Relaxed structures from a DFT study of these cases:
- a 2-atom Al cluster on hydroxylated α-Al2O3(0001), with 15.3 bridging OH per nm²
- a single Al adatom on hydroxylated α-Al2O3(0001), with 15.3 bridging OH per nm²
- a 3-atom Al cluster on hydroxylated α-Al2O3(0001), with 15.3 bridging OH per nm²
- a 4-atom Al cluster on hydroxylated α-Al2O3(0001), with 15.3 bridging OH per nm²
- a 5-atom Al cluster on hydroxylated α-Al2O3(0001), with 15.3 bridging OH per nm²
- a 6-atom Al cluster on hydroxylated α-Al2O3(0001), with 15.3 bridging OH per nm²

They can include metastable forms and reference structures, such as a clean host or a free molecule. Learned potentials proposed many of the starting structures, and made any amorphous part.

A slab (Al52H21O84, net moment 1 μB), relaxed in r2SCAN+rVV10 with the first 35 atoms held:
157
Lattice="12.5758 0 0 -6.2879 10.891 0 0 0 26" pbc="T T F"
Al 0.001 0 2
Al 8.085 1.556 2
Al 3.594 3.112 2
Al -0.897 4.668 2
Al 7.187 6.224 2
Al 2.696 7.78 2
Al -1.796 9.336 2
O 11.002 0.59 2.137
O 1.299 1.069 2.137
O 3.871 1.453 2.137
O 6.511 2.146 2.137
O 9.383 2.625 2.137
O -0.621 3.009 2.137
O 2.019 3.702 2.137
O 4.892 4.181 2.137
O 7.464 4.565 2.137
O -2.472 5.258 2.137
O 0.401 5.737 2.137
O 2.972 6.121 2.137
O 5.612 6.814 2.137
O -4.091 7.293 2.137
O -1.519 7.677 2.137
O 1.121 8.369 2.137
O 3.994 8.848 2.137
O 6.565 9.233 2.137
O -3.37 9.925 2.137
O -0.498 10.404 2.137
O 2.074 10.788 2.137
Al 5.39 1.038 3.002
Al 0.899 2.594 3.002
Al 8.984 4.149 3.002
Al 4.492 5.705 3.002
Al 0.001 7.261 3.002
Al -4.49 8.817 3.002
Al 3.594 10.373 3.002
Al 2.694 0.519 3.281
Al 10.783 2.075 3.28
Al 6.288 3.628 3.278
Al 1.796 5.186 3.281
Al -2.69 6.743 3.279
Al 5.389 8.303 3.276
Al 0.897 9.854 3.277
O 4.277 0.064 4.281
O 6.787 0.557 4.271
O 9.598 0.935 4.276
O -0.213 1.624 4.279
O 2.299 2.114 4.279
O 5.106 2.491 4.281
O 7.865 3.18 4.288
O 10.38 3.671 4.279
O 0.618 4.044 4.278
O 3.381 4.735 4.285
O 5.891 5.232 4.283
O 8.696 5.596 4.282
O -1.113 6.287 4.279
O 1.402 6.78 4.275
O 4.21 7.155 4.284
O 6.965 7.846 4.278
O -3.094 8.336 4.277
O -0.284 8.709 4.275
O 2.479 9.404 4.275
O 4.993 9.896 4.277
O -4.774 10.267 4.276
Al 8.087 1.545 5.15
Al 7.187 6.234 5.124
Al 2.688 7.784 5.141
Al 0.004 0.006 5.159
Al 3.588 3.107 5.157
Al -0.891 4.665 5.158
Al -1.792 9.328 5.158
Al 5.375 1.016 5.603
Al 0.899 2.592 5.622
Al 8.995 4.145 5.608
Al 4.481 5.714 5.613
Al -0.002 7.257 5.614
Al -4.48 8.829 5.61
Al 3.593 10.386 5.61
O 6.696 2.006 6.446
O 8.301 7.179 6.449
O 3.802 8.739 6.448
O 6.569 9.454 6.448
O 8.361 0.123 6.459
O 11.193 0.485 6.456
O 1.12 0.96 6.471
O 3.878 1.685 6.472
O 9.189 2.52 6.469
O -0.624 3.236 6.461
O 2.211 3.592 6.469
O 4.718 4.092 6.472
O 7.432 4.785 6.476
O -2.29 5.15 6.463
O 0.218 5.63 6.465
O 2.977 6.345 6.479
O 5.783 6.705 6.512
O -1.52 7.9 6.459
O 1.309 8.255 6.452
O -3.177 9.818 6.461
O -0.677 10.291 6.461
Al 6.285 3.56 7.287
Al 5.374 8.359 7.336
Al 2.704 0.512 7.423
Al 10.786 2.077 7.402
Al 1.79 5.182 7.416
Al -2.664 6.748 7.41
Al 0.906 9.852 7.394
Al -0.009 0.036 7.746
Al 8.073 1.578 7.737
Al 3.565 3.13 7.74
Al -0.92 4.686 7.733
Al 7.229 6.23 7.662
Al 2.666 7.783 7.702
Al -1.809 9.352 7.734
O 6.934 0.46 8.603
O 9.603 1.117 8.568
O -0.43 1.554 8.621
O 2.453 1.993 8.605
O 5.145 2.767 8.554
O 7.628 3.159 8.575
O 10.507 3.567 8.588
H 8.412 3.739 8.596
O 0.614 4.21 8.573
O 3.136 4.631 8.633
O 8.726 5.777 8.554
O -1.311 6.211 8.618
O 1.561 6.673 8.61
O 6.768 7.754 8.597
O -2.961 8.232 8.578
O -0.262 8.883 8.556
O 2.286 9.315 8.593
O 5.141 9.786 8.558
H 3.035 9.934 8.633
O -4.763 10.422 8.563
O -2.204 10.874 8.622
H 4.853 0.574 8.663
H 0.311 2.18 8.675
H -0.56 6.824 8.667
O 4.235 7.39 8.681
H 3.856 5.251 8.789
H 7.465 8.426 8.759
O 6.1 5.361 8.905
H 7.258 0.193 9.468
H 9.826 1.214 9.494
H 2.719 1.74 9.491
H 5.335 2.898 9.483
H -1.775 3.321 9.468
H 0.793 4.43 9.488
H 6.588 4.745 9.473
H 8.85 5.979 9.486
H 1.879 6.476 9.499
H 4.04 7.932 9.501
H -2.755 8.036 9.496
H -0.082 9.032 9.484
H 5.302 9.573 9.506
H -4.646 10.496 9.517
Al 5.779 6.909 10.049
Al 6.608 8.473 11.939
Al 4.527 7.19 12.246

A slab (Al52H21O84, net moment 1 μB), relaxed in r2SCAN+rVV10 with the first 35 atoms held:
157
Lattice="12.5758 0 0 -6.2879 10.891 0 0 0 26" pbc="T T F"
Al 0.001 0 2
Al 8.085 1.556 2
Al 3.594 3.112 2
Al -0.897 4.668 2
Al 7.187 6.224 2
Al 2.696 7.78 2
Al -1.796 9.336 2
O 11.002 0.59 2.137
O 1.299 1.069 2.137
O 3.871 1.453 2.137
O 6.511 2.146 2.137
O 9.383 2.625 2.137
O -0.621 3.009 2.137
O 2.019 3.702 2.137
O 4.892 4.181 2.137
O 7.464 4.565 2.137
O -2.472 5.258 2.137
O 0.401 5.737 2.137
O 2.972 6.121 2.137
O 5.612 6.814 2.137
O -4.091 7.293 2.137
O -1.519 7.677 2.137
O 1.121 8.369 2.137
O 3.994 8.848 2.137
O 6.565 9.233 2.137
O -3.37 9.925 2.137
O -0.498 10.404 2.137
O 2.074 10.788 2.137
Al 5.39 1.038 3.002
Al 0.899 2.594 3.002
Al 8.984 4.149 3.002
Al 4.492 5.705 3.002
Al 0.001 7.261 3.002
Al -4.49 8.817 3.002
Al 3.594 10.373 3.002
Al 2.695 0.519 3.278
Al 10.779 2.074 3.282
Al 6.29 3.63 3.28
Al 1.799 5.186 3.279
Al -2.695 6.743 3.28
Al 5.392 8.299 3.279
Al 0.898 9.856 3.28
O 4.276 0.066 4.274
O 6.791 0.557 4.279
O 9.594 0.931 4.282
O -0.216 1.624 4.279
O 2.297 2.116 4.274
O 5.107 2.487 4.275
O 7.872 3.177 4.28
O 10.382 3.673 4.283
O 0.616 4.049 4.28
O 3.378 4.734 4.279
O 5.891 5.226 4.274
O 8.704 5.599 4.281
O -1.111 6.288 4.282
O 1.398 6.786 4.285
O 4.209 7.157 4.278
O 6.969 7.845 4.275
O -3.092 8.337 4.273
O -0.282 8.709 4.287
O 2.477 9.399 4.283
O 4.989 9.894 4.279
O -4.778 10.268 4.275
Al 3.597 3.108 5.149
Al -0.896 4.667 5.147
Al 2.703 7.779 5.144
Al -1.805 9.337 5.15
Al 0 0 5.155
Al 8.083 1.558 5.159
Al 7.187 6.222 5.151
Al 5.387 1.039 5.609
Al 0.898 2.586 5.609
Al 8.983 4.149 5.62
Al 4.498 5.699 5.609
Al -0.001 7.27 5.61
Al -4.5 8.822 5.607
Al 3.594 10.378 5.612
O 8.287 7.184 6.446
O -0.693 10.29 6.449
O 8.361 0.102 6.479
O 11.188 0.483 6.463
O 1.115 0.96 6.461
O 3.868 1.673 6.458
O 6.701 2.03 6.46
O 9.202 2.515 6.471
O -0.619 3.239 6.461
O 2.206 3.585 6.456
O 4.711 4.068 6.459
O 7.463 4.786 6.462
O -2.273 5.158 6.485
O 0.219 5.648 6.486
O 2.967 6.339 6.456
O 5.796 6.699 6.46
O -1.529 7.88 6.467
O 1.318 8.259 6.499
O 3.804 8.744 6.475
O 6.56 9.458 6.46
O -3.186 9.812 6.452
Al 2.696 0.511 7.395
Al 10.784 2.074 7.41
Al 6.295 3.623 7.396
Al 1.81 5.164 7.368
Al -2.736 6.75 7.369
Al 5.409 8.297 7.402
Al 0.867 9.864 7.379
Al 12.558 0.023 7.727
Al 8.068 1.573 7.739
Al 3.58 3.114 7.719
Al -0.892 4.665 7.712
Al 7.161 6.238 7.727
Al 2.709 7.776 7.702
Al -1.817 9.352 7.725
H -0.547 6.915 8.537
O -0.257 8.865 8.525
O 6.924 0.433 8.567
O 9.612 1.105 8.564
O -0.42 1.545 8.62
O 2.439 2 8.594
O 5.116 2.649 8.566
O 7.657 3.093 8.625
O -2.035 3.581 8.605
O 0.648 4.234 8.565
O 3.196 4.656 8.596
O 6.033 5.11 8.601
H 3.984 5.229 8.615
O 8.717 5.78 8.555
O 4.239 7.32 8.55
O 6.77 7.767 8.611
O -2.958 8.223 8.557
H 7.515 8.388 8.643
O 5.123 9.79 8.583
H 3.115 9.951 8.567
O -4.769 10.433 8.565
O -2.223 10.87 8.614
H 4.812 0.6 8.651
H 0.334 2.157 8.669
H 8.408 3.708 8.676
O -1.242 6.237 8.686
O 1.636 6.666 8.692
O 2.361 9.329 8.7
H 2.234 6.208 9.314
H 7.056 0.248 9.508
H 9.766 1.225 9.503
H 2.769 1.752 9.461
H 5.28 2.878 9.481
H -1.745 3.329 9.487
H 0.797 4.465 9.49
H 6.369 4.863 9.467
H 8.869 5.966 9.497
H 4.372 7.469 9.492
H -2.847 8.06 9.505
H -0.147 8.928 9.498
H 5.378 9.554 9.479
H -4.607 10.655 9.482
Al -1.471 6.265 10.703
Al 2.212 9.32 10.713
Al 0.989 7.089 11.072

A slab (Al52H21O84, net moment 1 μB), relaxed in r2SCAN+rVV10 with the first 35 atoms held:
157
Lattice="12.5758 0 0 -6.2879 10.891 0 0 0 26" pbc="T T F"
Al 0.001 0 2
Al 8.085 1.556 2
Al 3.594 3.112 2
Al -0.897 4.668 2
Al 7.187 6.224 2
Al 2.696 7.78 2
Al -1.796 9.336 2
O 11.002 0.59 2.137
O 1.299 1.069 2.137
O 3.871 1.453 2.137
O 6.511 2.146 2.137
O 9.383 2.625 2.137
O -0.621 3.009 2.137
O 2.019 3.702 2.137
O 4.892 4.181 2.137
O 7.464 4.565 2.137
O -2.472 5.258 2.137
O 0.401 5.737 2.137
O 2.972 6.121 2.137
O 5.612 6.814 2.137
O -4.091 7.293 2.137
O -1.519 7.677 2.137
O 1.121 8.369 2.137
O 3.994 8.848 2.137
O 6.565 9.233 2.137
O -3.37 9.925 2.137
O -0.498 10.404 2.137
O 2.074 10.788 2.137
Al 5.39 1.038 3.002
Al 0.899 2.594 3.002
Al 8.984 4.149 3.002
Al 4.492 5.705 3.002
Al 0.001 7.261 3.002
Al -4.49 8.817 3.002
Al 3.594 10.373 3.002
Al 2.697 0.518 3.279
Al 10.778 2.075 3.279
Al 6.291 3.631 3.278
Al 1.797 5.189 3.28
Al -2.694 6.743 3.278
Al 5.39 8.298 3.282
Al 0.9 9.853 3.279
O 4.277 0.066 4.278
O 6.789 0.558 4.274
O 9.602 0.931 4.281
O -0.213 1.621 4.282
O 2.296 2.118 4.284
O 5.107 2.489 4.277
O 7.867 3.177 4.275
O 10.382 3.669 4.274
O 0.616 4.041 4.287
O 3.376 4.731 4.283
O 5.887 5.226 4.279
O 8.696 5.6 4.275
O -1.114 6.289 4.274
O 1.401 6.78 4.279
O 4.204 7.154 4.282
O 6.97 7.847 4.28
O -3.093 8.338 4.274
O -0.282 8.71 4.275
O 2.482 9.401 4.279
O 4.992 9.896 4.284
O -4.774 10.272 4.28
Al 0.003 0 5.147
Al 3.601 3.111 5.142
Al -0.906 4.669 5.15
Al -1.794 9.331 5.149
Al 8.085 1.554 5.151
Al 7.186 6.223 5.155
Al 2.693 7.782 5.158
Al 5.397 1.03 5.609
Al 0.897 2.601 5.611
Al 8.974 4.155 5.607
Al 4.492 5.71 5.611
Al -0.003 7.263 5.609
Al -4.492 8.81 5.61
Al 3.594 10.372 5.62
O 9.185 2.517 6.445
O 0.204 5.622 6.449
O 8.361 0.118 6.461
O 11.201 0.491 6.486
O 1.115 0.978 6.486
O 3.866 1.671 6.451
O 6.695 2.031 6.46
O -0.63 3.213 6.468
O 2.216 3.593 6.497
O 4.702 4.076 6.476
O 7.458 4.79 6.46
O -2.288 5.145 6.452
O 2.971 6.325 6.48
O 5.798 6.706 6.463
O 8.3 7.183 6.461
O -1.522 7.896 6.458
O 1.312 8.254 6.459
O 3.812 8.738 6.471
O 6.566 9.461 6.461
O -3.184 9.809 6.455
O -0.679 10.291 6.459
Al 2.709 0.498 7.373
Al 10.738 2.084 7.369
Al 6.306 3.627 7.402
Al 1.765 5.196 7.379
Al -2.694 6.734 7.394
Al 5.394 8.296 7.409
Al 0.905 9.847 7.396
Al 8.06 1.569 7.726
Al 3.605 3.104 7.699
Al -0.919 4.685 7.725
Al 7.167 6.245 7.726
Al 2.678 7.796 7.739
Al -1.81 9.339 7.719
Al -6.283 10.886 7.713
H 0.368 2.232 8.546
O 5.135 2.65 8.55
O 0.641 4.201 8.527
O 6.934 0.441 8.603
H 4.871 0.567 8.623
O 9.616 1.113 8.555
O 7.667 3.098 8.611
O 10.517 3.555 8.556
H 8.411 3.722 8.642
O 6.02 5.12 8.584
H 4.017 5.276 8.571
O 8.704 5.764 8.566
O -1.325 6.203 8.614
O 1.535 6.656 8.566
O 4.223 7.327 8.564
O 6.766 7.767 8.62
O -2.95 8.223 8.594
O -0.274 8.872 8.567
O 2.268 9.316 8.625
O 5.149 9.803 8.606
O -4.744 10.452 8.566
O -2.197 10.877 8.598
O -0.34 1.566 8.694
O 2.52 1.996 8.667
O 3.26 4.657 8.704
H -0.58 6.825 8.651
H 7.519 8.379 8.668
H 3.019 9.93 8.675
H 3.084 1.57 9.339
H 7.276 0.192 9.466
H 9.765 1.299 9.497
H 5.271 2.795 9.491
H -1.959 3.397 9.506
H 0.748 4.266 9.5
H 6.283 4.881 9.477
H 8.863 5.994 9.482
H 1.662 6.476 9.509
H 4.376 7.452 9.503
H -2.617 7.974 9.46
H -0.113 9.109 9.48
H 5.443 9.548 9.486
H -4.589 10.68 9.491
Al -0.591 1.6 10.7
Al 3.108 4.652 10.707
Al 1.858 2.444 11.138

A slab (Al52H21O84, net moment 1 μB), relaxed in r2SCAN+rVV10 with the first 35 atoms held:
157
Lattice="12.5758 0 0 -6.2879 10.891 0 0 0 26" pbc="T T F"
Al 0.001 0 2
Al 8.085 1.556 2
Al 3.594 3.112 2
Al -0.897 4.668 2
Al 7.187 6.224 2
Al 2.696 7.78 2
Al -1.796 9.336 2
O 11.002 0.59 2.137
O 1.299 1.069 2.137
O 3.871 1.453 2.137
O 6.511 2.146 2.137
O 9.383 2.625 2.137
O -0.621 3.009 2.137
O 2.019 3.702 2.137
O 4.892 4.181 2.137
O 7.464 4.565 2.137
O -2.472 5.258 2.137
O 0.401 5.737 2.137
O 2.972 6.121 2.137
O 5.612 6.814 2.137
O -4.091 7.293 2.137
O -1.519 7.677 2.137
O 1.121 8.369 2.137
O 3.994 8.848 2.137
O 6.565 9.233 2.137
O -3.37 9.925 2.137
O -0.498 10.404 2.137
O 2.074 10.788 2.137
Al 5.39 1.038 3.002
Al 0.899 2.594 3.002
Al 8.984 4.149 3.002
Al 4.492 5.705 3.002
Al 0.001 7.261 3.002
Al -4.49 8.817 3.002
Al 3.594 10.373 3.002
Al 2.692 0.518 3.281
Al 10.784 2.072 3.281
Al 6.288 3.63 3.271
Al 1.795 5.189 3.281
Al -2.693 6.74 3.28
Al 5.389 8.301 3.282
Al 0.899 9.85 3.28
O 4.274 0.057 4.282
O 6.786 0.547 4.268
O 9.602 0.93 4.276
O -0.216 1.624 4.284
O 2.294 2.114 4.274
O 5.103 2.485 4.269
O 7.872 3.171 4.274
O 10.384 3.669 4.28
O 0.614 4.048 4.281
O 3.372 4.734 4.268
O 5.89 5.225 4.273
O 8.698 5.598 4.275
O -1.116 6.288 4.284
O 1.396 6.783 4.28
O 4.204 7.155 4.28
O 6.968 7.845 4.279
O -3.095 8.333 4.285
O -0.289 8.705 4.282
O 2.481 9.399 4.282
O 4.997 9.895 4.281
O -4.773 10.266 4.283
Al 8.091 1.536 5.131
Al 3.582 3.108 5.129
Al 7.186 6.229 5.14
Al 0.004 0.004 5.169
Al -0.892 4.669 5.159
Al 2.686 7.782 5.164
Al -1.799 9.323 5.155
Al 5.376 1.002 5.595
Al 0.891 2.598 5.625
Al 9.001 4.134 5.594
Al 4.469 5.723 5.595
Al -0.001 7.262 5.619
Al -4.493 8.82 5.617
Al 3.608 10.364 5.623
O 3.867 1.673 6.449
O 6.704 2.015 6.407
O 4.686 4.074 6.42
O 7.457 4.773 6.431
O 8.362 0.11 6.455
O 11.194 0.474 6.476
O 1.117 0.967 6.468
O 9.193 2.513 6.471
O -0.623 3.244 6.474
O 2.2 3.606 6.469
O -2.297 5.143 6.459
O 0.203 5.642 6.484
O 2.969 6.338 6.465
O 5.793 6.677 6.471
O 8.28 7.172 6.465
O -1.533 7.885 6.493
O 1.303 8.254 6.477
O 3.828 8.731 6.466
O 6.575 9.446 6.474
O -3.182 9.812 6.48
O -0.679 10.27 6.464
Al 6.276 3.605 7.174
Al 2.689 0.534 7.423
Al 10.798 2.071 7.422
Al 1.793 5.208 7.425
Al -2.742 6.716 7.38
Al 5.421 8.304 7.414
Al 0.917 9.841 7.414
Al 8.096 1.536 7.698
Al 3.566 3.112 7.692
Al -0.927 4.696 7.733
Al 7.121 6.175 7.726
Al 2.743 7.78 7.743
Al -1.802 9.343 7.719
Al 0.004 0.017 7.758
O 6.921 0.468 8.542
H 5.297 1.672 8.518
O 5.197 2.651 8.498
O 8.658 5.726 8.544
O 4.127 0 8.557
O 9.606 1.114 8.575
O -0.42 1.55 8.616
O 2.477 2.021 8.594
O 7.629 3.122 8.568
O 10.503 3.573 8.593
H 8.402 3.725 8.632
O 0.606 4.278 8.62
O 3.263 4.656 8.565
O 6.012 4.967 8.621
O -1.414 6.209 8.638
O 4.287 7.311 8.559
O 6.762 7.684 8.642
O -3.019 8.255 8.619
O -0.285 8.828 8.635
O 2.272 9.298 8.607
O 5.172 9.771 8.612
O -4.746 10.562 8.638
H 0.333 2.154 8.708
H 5.095 5.318 8.665
O 1.665 6.653 8.662
H -0.809 6.957 8.709
H 7.622 8.118 8.698
H 2.985 9.945 8.715
H 0.87 7.158 8.852
H -4.371 9.72 8.901
H 4.08 0.144 9.521
H 6.897 0.491 9.52
H 9.7 1.278 9.516
H 2.665 1.811 9.522
H -1.804 3.333 9.484
H 0.696 4.64 9.505
H 3.066 4.627 9.506
H 8.802 5.82 9.488
H 4.387 7.48 9.497
H -2.719 7.973 9.489
H -0.144 9.221 9.505
H 5.47 9.555 9.499
Al 6.254 3.39 9.975
Al 4.904 1.86 11.661
Al 6.97 2.986 12.37

A slab (Al52H21O84, net moment 1 μB), relaxed in r2SCAN+rVV10 with the first 35 atoms held:
157
Lattice="12.5758 0 0 -6.2879 10.891 0 0 0 26" pbc="T T F"
Al 0.001 0 2
Al 8.085 1.556 2
Al 3.594 3.112 2
Al -0.897 4.668 2
Al 7.187 6.224 2
Al 2.696 7.78 2
Al -1.796 9.336 2
O 11.002 0.59 2.137
O 1.299 1.069 2.137
O 3.871 1.453 2.137
O 6.511 2.146 2.137
O 9.383 2.625 2.137
O -0.621 3.009 2.137
O 2.019 3.702 2.137
O 4.892 4.181 2.137
O 7.464 4.565 2.137
O -2.472 5.258 2.137
O 0.401 5.737 2.137
O 2.972 6.121 2.137
O 5.612 6.814 2.137
O -4.091 7.293 2.137
O -1.519 7.677 2.137
O 1.121 8.369 2.137
O 3.994 8.848 2.137
O 6.565 9.233 2.137
O -3.37 9.925 2.137
O -0.498 10.404 2.137
O 2.074 10.788 2.137
Al 5.39 1.038 3.002
Al 0.899 2.594 3.002
Al 8.984 4.149 3.002
Al 4.492 5.705 3.002
Al 0.001 7.261 3.002
Al -4.49 8.817 3.002
Al 3.594 10.373 3.002
Al 2.697 0.519 3.281
Al 10.779 2.072 3.278
Al 6.288 3.632 3.283
Al 1.802 5.188 3.281
Al -2.698 6.746 3.279
Al 5.391 8.297 3.281
Al 0.898 9.854 3.282
O 4.278 0.066 4.281
O 6.79 0.556 4.278
O 9.597 0.935 4.281
O -0.218 1.624 4.286
O 2.296 2.117 4.279
O 5.108 2.488 4.278
O 7.873 3.176 4.28
O 10.384 3.671 4.276
O 0.612 4.043 4.282
O 3.377 4.733 4.279
O 5.891 5.226 4.276
O 8.702 5.6 4.284
O -1.114 6.293 4.277
O 1.399 6.783 4.28
O 4.209 7.155 4.278
O 6.97 7.847 4.278
O -3.09 8.34 4.276
O -0.283 8.712 4.282
O 2.479 9.4 4.283
O 4.991 9.894 4.274
O -4.775 10.271 4.276
Al -0.901 4.676 5.12
Al 8.08 1.552 5.152
Al 3.599 3.112 5.154
Al 7.177 6.226 5.166
Al 2.702 7.774 5.158
Al -1.797 9.337 5.157
Al 6.29 10.884 5.151
Al 5.387 1.034 5.618
Al 0.909 2.59 5.609
Al 8.976 4.16 5.609
Al 4.499 5.708 5.617
Al 0.007 7.274 5.613
Al -4.496 8.827 5.61
Al 3.584 10.357 5.608
O 8.29 7.189 6.446
O 8.37 0.129 6.473
O 11.183 0.464 6.454
O 1.106 0.965 6.469
O 3.866 1.676 6.463
O 6.699 2.033 6.462
O 9.209 2.54 6.473
O -0.637 3.228 6.475
O 2.202 3.593 6.466
O 4.705 4.073 6.463
O 7.463 4.781 6.462
O -2.265 5.146 6.471
O 0.231 5.632 6.46
O 2.977 6.346 6.464
O 5.807 6.692 6.47
O -1.52 7.89 6.466
O 1.311 8.261 6.472
O 3.814 8.737 6.466
O 6.564 9.462 6.463
O -3.182 9.819 6.458
O -0.677 10.294 6.474
Al 10.774 2.029 7.316
Al -2.737 6.766 7.342
Al 2.698 0.516 7.398
Al 6.278 3.633 7.391
Al 1.834 5.195 7.403
Al 5.407 8.283 7.396
Al 0.908 9.851 7.413
Al 12.554 0.023 7.732
Al 8.057 1.58 7.731
Al 3.572 3.127 7.728
Al -0.841 4.68 7.652
Al 2.684 7.802 7.735
Al -1.808 9.36 7.737
Al 7.22 6.224 7.771
O 6.945 0.444 8.612
O 9.624 1.199 8.569
O -0.451 1.597 8.587
O 2.43 2.007 8.597
H 0.333 2.175 8.606
O 5.109 2.65 8.564
O 7.634 3.095 8.619
H 8.337 3.757 8.617
O 0.645 4.221 8.561
O 3.187 4.655 8.622
O 6.053 5.113 8.614
O 8.77 5.782 8.587
O -1.326 6.177 8.637
O 1.544 6.672 8.603
O 4.224 7.324 8.567
O 6.772 7.766 8.613
O -2.954 8.232 8.556
O -0.274 8.863 8.579
O 2.284 9.325 8.629
O 5.131 9.792 8.602
O -4.777 10.454 8.576
O -2.225 10.88 8.625
H 4.806 0.614 8.667
H 3.945 5.263 8.659
H 7.524 8.38 8.655
H 3.051 9.919 8.665
O -1.998 3.755 8.813
H -0.634 6.849 8.806
H 7.277 0.188 9.476
H 9.784 1.408 9.491
H 2.758 1.754 9.463
H 5.289 2.876 9.477
H -1.505 3.219 9.455
H 0.779 4.426 9.488
H 6.388 4.861 9.479
H 1.865 6.425 9.474
H 4.41 7.512 9.487
H -2.843 8.047 9.497
H -0.141 9.066 9.507
H 5.466 9.53 9.463
H -4.589 10.644 9.495
Al -2.63 5.338 9.81
Al -1.824 6.603 12.014
Al -2.215 4.16 12.182
H -3.053 5.586 12.79

A slab (Al52H21O84, net moment 1 μB), relaxed in PBEsol with the first 35 atoms held:
157
Lattice="12.5758 0 0 -6.2879 10.891 0 0 0 26" pbc="T T F"
Al 0.001 0 2
Al 8.085 1.556 2
Al 3.594 3.112 2
Al -0.897 4.668 2
Al 7.187 6.224 2
Al 2.696 7.78 2
Al -1.796 9.336 2
O 11.002 0.59 2.137
O 1.299 1.069 2.137
O 3.871 1.453 2.137
O 6.511 2.146 2.137
O 9.383 2.625 2.137
O -0.621 3.009 2.137
O 2.019 3.702 2.137
O 4.892 4.181 2.137
O 7.464 4.565 2.137
O -2.472 5.258 2.137
O 0.401 5.737 2.137
O 2.972 6.121 2.137
O 5.612 6.814 2.137
O -4.091 7.293 2.137
O -1.519 7.677 2.137
O 1.121 8.369 2.137
O 3.994 8.848 2.137
O 6.565 9.233 2.137
O -3.37 9.925 2.137
O -0.498 10.404 2.137
O 2.074 10.788 2.137
Al 5.39 1.038 3.002
Al 0.899 2.594 3.002
Al 8.984 4.149 3.002
Al 4.492 5.705 3.002
Al 0.001 7.261 3.002
Al -4.49 8.817 3.002
Al 3.594 10.373 3.002
Al 2.695 0.518 3.291
Al 10.779 2.074 3.294
Al 6.291 3.63 3.293
Al 1.798 5.187 3.291
Al -2.696 6.743 3.292
Al 5.392 8.299 3.293
Al 0.898 9.857 3.293
O 4.275 0.067 4.285
O 6.79 0.555 4.289
O 9.597 0.932 4.292
O -0.217 1.626 4.288
O 2.296 2.114 4.283
O 5.111 2.487 4.284
O 7.87 3.179 4.291
O 10.381 3.669 4.291
O 0.619 4.049 4.29
O 3.375 4.736 4.293
O 5.889 5.224 4.285
O 8.706 5.598 4.29
O -1.111 6.29 4.288
O 1.4 6.784 4.295
O 4.209 7.155 4.292
O 6.967 7.847 4.285
O -3.094 8.336 4.282
O -0.277 8.709 4.297
O 2.475 9.402 4.293
O 4.987 9.893 4.288
O -4.776 10.269 4.284
Al -0.001 0 5.168
Al 8.085 1.556 5.175
Al 3.601 3.104 5.159
Al -0.9 4.667 5.155
Al 7.187 6.222 5.166
Al 2.7 7.785 5.159
Al -1.805 9.334 5.165
Al 5.39 1.034 5.624
Al 0.894 2.583 5.619
Al 8.982 4.147 5.634
Al 4.499 5.701 5.624
Al -0.002 7.273 5.62
Al -4.501 8.823 5.621
Al 3.596 10.381 5.628
O 8.358 0.105 6.495
O 11.189 0.491 6.482
O 1.117 0.962 6.479
O 3.869 1.673 6.476
O 6.701 2.03 6.481
O 9.202 2.517 6.494
O -0.615 3.245 6.48
O 2.208 3.577 6.475
O 4.708 4.067 6.479
O 7.462 4.789 6.482
O -2.272 5.158 6.496
O 0.227 5.652 6.496
O 2.962 6.339 6.492
O 5.795 6.702 6.482
O 8.285 7.184 6.463
O -1.534 7.883 6.475
O 1.322 8.251 6.524
O 3.809 8.742 6.49
O 6.559 9.463 6.478
O -3.186 9.813 6.472
O -0.69 10.286 6.472
Al 2.698 0.51 7.416
Al 10.786 2.084 7.441
Al 6.298 3.623 7.414
Al 1.806 5.146 7.359
Al -2.739 6.749 7.393
Al 5.418 8.305 7.429
Al 0.874 9.86 7.409
Al 3.58 3.109 7.747
Al -0.887 4.681 7.733
Al 2.721 7.786 7.736
Al -0.018 0.034 7.755
Al 8.063 1.573 7.772
Al 7.159 6.243 7.76
Al -1.823 9.352 7.755
H -0.615 7.043 8.512
O -0.255 8.82 8.542
O 6.909 0.427 8.608
O 9.614 1.104 8.592
O 2.43 2.003 8.628
O 5.12 2.636 8.591
O -2.031 3.598 8.642
O 0.662 4.256 8.594
O 3.223 4.683 8.624
O 6.013 5.111 8.629
H 4.061 5.217 8.599
O 8.716 5.764 8.59
O 4.258 7.322 8.583
O 6.78 7.783 8.641
O -2.975 8.225 8.594
O 5.106 9.803 8.609
H 3.134 9.968 8.592
O -4.766 10.425 8.59
O -2.217 10.88 8.645
H 4.84 0.608 8.667
O -0.412 1.562 8.653
H 0.359 2.177 8.694
O 7.655 3.105 8.657
H 8.418 3.73 8.693
O -1.245 6.274 8.667
H 7.549 8.402 8.66
O 2.359 9.342 8.708
O 1.707 6.666 8.835
H 2.402 6.046 9.214
H 7.112 0.212 9.546
H 9.761 1.181 9.549
H 2.794 1.726 9.484
H 5.301 2.867 9.513
H -1.7 3.323 9.515
H 0.751 4.565 9.526
H 6.379 4.838 9.487
H 8.899 5.987 9.531
H 4.365 7.521 9.531
H -2.783 8.018 9.538
H -0.118 8.846 9.538
H 5.356 9.565 9.518
H -4.594 10.649 9.515
Al -1.402 6.301 10.719
Al 1.083 7.012 10.803
Al 2.184 9.351 10.774
